Relaxed structures: Fm-3m ErAs(100) on Pnnm FeP2(101)

2 cells of ErAs(100) on 1 of FeP2(101), with [010] along [10-1]; the film is strained by −2.1% and −2.1% in the plane and +0.7% along its normal. The learned potential PET-MAD placed the film on the substrate, for up to three pairs of terminations. DFT then relaxed up to 6 Å on each side of the interface, with the rest of the substrate held and the rest of the film rigid, and the same atoms of each slab alone.

The interface (10 As, 10 Er, 20 Fe and 40 P atoms), relaxed in r2SCAN+rVV10:
80
Lattice="5.6158 0 0 0 5.6211 0 0 0 50.4" pbc="T T F"
P 5.399 3.595 7.358
P 2.589 4.847 7.356
Fe 3.391 2.865 7.703
Fe 0.584 5.574 7.7
P 4.145 0.76 7.84
P 1.336 2.056 7.84
P 4.111 3.536 9.598
P 1.305 4.899 9.595
Fe 4.841 0.008 10.005
Fe 2.03 2.805 10.004
P 2.793 0.748 10.384
P 5.598 2.064 10.385
P 2.808 3.545 11.943
P 0 4.886 11.943
Fe 3.544 0 12.348
Fe 0.736 2.811 12.348
P 1.471 0.735 12.754
P 4.279 2.076 12.754
P 1.499 3.545 14.317
P 4.307 4.886 14.317
Fe 2.235 0 14.722
Fe 5.043 2.811 14.722
P 0.163 0.735 15.128
P 2.971 2.076 15.128
P 0.191 3.545 16.691
P 2.999 4.886 16.691
Fe 0.927 0 17.096
Fe 3.735 2.811 17.096
P 4.47 0.735 17.502
P 1.662 2.076 17.502
P 4.498 3.545 19.065
P 1.69 4.886 19.065
Fe 5.234 0 19.47
Fe 2.426 2.811 19.47
P 3.162 0.735 19.876
P 0.354 2.076 19.876
P 3.19 3.545 21.439
P 0.382 4.886 21.439
Fe 3.925 0 21.844
Fe 1.117 2.811 21.844
P 1.853 0.735 22.25
P 4.661 2.076 22.25
P 1.881 3.545 23.813
P 4.689 4.886 23.813
Fe 2.617 0 24.218
Fe 5.425 2.811 24.218
P 0.548 0.732 24.62
P 3.368 2.075 24.625
P 0.581 3.557 26.163
P 3.379 4.884 26.185
Fe 4.145 2.821 26.625
Fe 1.31 5.608 26.573
P 2.069 2.071 26.94
P 4.861 0.727 27.018
P 1.991 4.837 28.609
P 4.787 3.576 28.666
Fe 2.75 2.767 28.916
Fe 5.578 0.009 29.023
P 3.491 0.711 29.186
P 0.742 2.009 29.229
Er 4.603 2.3 31.353
As 1.821 2.528 31.358
As 4.795 5.149 31.378
Er 1.945 5.269 31.409
As 4.701 2.429 34.224
As 1.919 5.245 34.243
Er 4.72 5.246 34.239
Er 1.895 2.432 34.275
As 1.911 2.438 37.105
Er 4.719 2.438 37.105
Er 1.911 5.249 37.105
As 4.719 5.249 37.105
Er 1.912 2.441 40.037
As 4.718 2.442 40.006
As 1.911 5.252 40.006
Er 4.72 5.251 40.037
Er 4.716 2.442 42.853
Er 1.909 5.253 42.853
As 1.91 2.442 43.016
As 4.718 5.253 43.016

The strained slab of Fm-3m ErAs(100) alone (10 As and 10 Er atoms), relaxed in r2SCAN+rVV10:
20
Lattice="5.6158 0 0 0 5.6211 0 0 0 25.6" pbc="T T F"
As 2.022 2.348 6.976
As 4.83 5.159 6.976
Er 4.83 2.348 7.148
Er 2.022 5.159 7.148
Er 2.022 2.348 9.911
As 4.83 2.348 9.941
As 2.022 5.159 9.941
Er 4.83 5.159 9.911
As 2.022 2.348 12.801
Er 4.83 2.348 12.801
Er 2.022 5.159 12.801
As 4.83 5.159 12.801
Er 2.022 2.351 15.734
As 4.829 2.352 15.703
As 2.021 5.162 15.703
Er 4.83 5.162 15.734
Er 4.827 2.352 18.549
Er 2.019 5.163 18.549
As 2.021 2.353 18.713
As 4.829 5.163 18.713
